Relaxed structures: ZnTe/MgSe0.3125Te0.6875 on MgSe0.3125Te0.6875(001)

Each layer is strained to the substrate's lattice, and an alloy is one quasirandom cell.

Bulk ZnTe, strained in its (001) plane (ZnTe), relaxed in r2SCAN+rVV10:
{"group": "I-4m2", "cell": {"a": 4.448, "c": 5.852}, "sites": [["Te", "2d", 0, 0.5, 0.75], ["Zn", "2a", 0, 0, 0]]}

A superlattice of the two layers (24 Mg, 9 Se, 39 Te and 24 Zn atoms), relaxed in r2SCAN:
96
Lattice="8.8954 0 0 0 8.8954 0 0 0 36.4039" pbc="T T T"
Zn 0.019 4.46 0.611
Zn 4.431 4.537 0.65
Zn 4.445 8.823 0.701
Zn 0.002 8.88 0.652
Te 2.211 4.469 2.118
Te 6.686 4.469 2.085
Te 2.209 8.875 2.14
Te 6.686 8.874 2.13
Zn 2.222 2.228 3.577
Zn 6.673 2.232 3.567
Zn 2.207 6.667 3.62
Zn 6.688 6.663 3.609
Te 4.451 2.228 5.052
Te 8.892 2.228 5.059
Te 4.45 6.668 5.069
Te 8.892 6.668 5.101
Zn 4.449 0.003 6.544
Zn 4.448 4.444 6.549
Zn 8.894 0.009 6.554
Zn 8.894 4.44 6.558
Te 2.226 0.003 8.026
Te 6.669 0.004 8.026
Te 2.226 4.445 8.026
Te 6.669 4.445 8.027
Zn 2.225 2.226 9.508
Zn 6.67 2.225 9.506
Zn 2.224 6.67 9.505
Zn 6.671 6.671 9.503
Te 4.45 2.228 10.979
Te 8.893 2.228 10.98
Te 4.45 6.668 10.98
Te 8.893 6.668 10.98
Zn 0 0.001 12.454
Zn 4.448 0.002 12.451
Zn 4.454 4.446 12.465
Zn 8.89 4.447 12.469
Te 2.227 0.004 13.917
Te 6.669 0.003 13.924
Te 2.227 4.444 13.934
Te 6.668 4.443 13.967
Zn 2.226 2.218 15.414
Zn 6.671 2.2 15.441
Zn 2.234 6.676 15.397
Zn 6.662 6.693 15.423
Te 0.015 2.183 16.908
Te 4.434 2.184 16.918
Te 0.014 6.709 16.863
Te 4.434 6.709 16.907
Mg 4.445 4.449 18.516
Mg 0 4.469 18.476
Mg 0.109 8.866 18.614
Mg 4.337 8.892 18.655
Te 2.202 4.471 20.135
Te 6.69 4.477 20.143
Se 2.201 8.863 20.156
Te 6.692 8.863 20.178
Mg 2.106 2.115 21.618
Mg 2.214 6.768 21.721
Mg 6.797 2.24 21.763
Mg 6.682 6.652 21.868
Se 0.053 2.232 23.196
Te 4.403 2.238 23.174
Se 0.049 6.661 23.186
Se 4.401 6.656 23.167
Mg 0.018 8.889 24.546
Mg 0.127 4.455 24.62
Mg 4.433 8.778 24.633
Mg 4.323 4.562 24.714
Se 2.201 4.465 26.203
Te 6.695 4.46 26.198
Te 2.201 8.882 26.239
Te 6.696 8.88 26.208
Mg 2.225 2.351 27.733
Mg 2.211 6.547 27.753
Mg 6.671 2.217 27.861
Mg 6.678 6.674 27.88
Te 0.046 2.213 29.465
Te 4.403 2.214 29.468
Te 0.043 6.679 29.463
Te 4.401 6.681 29.47
Mg 4.439 4.447 31.112
Mg 0.004 4.459 31.09
Mg 4.306 0 31.183
Mg 0.138 8.878 31.157
Te 6.684 4.482 32.739
Se 2.204 8.864 32.73
Te 6.687 8.865 32.669
Te 2.207 4.472 32.755
Mg 2.088 2.102 34.203
Mg 6.816 2.203 34.292
Mg 2.218 6.784 34.326
Mg 6.675 6.699 34.419
Te 4.429 2.205 35.718
Se 0.022 6.697 35.746
Se 4.425 6.702 35.742
Se 0.028 2.197 35.77
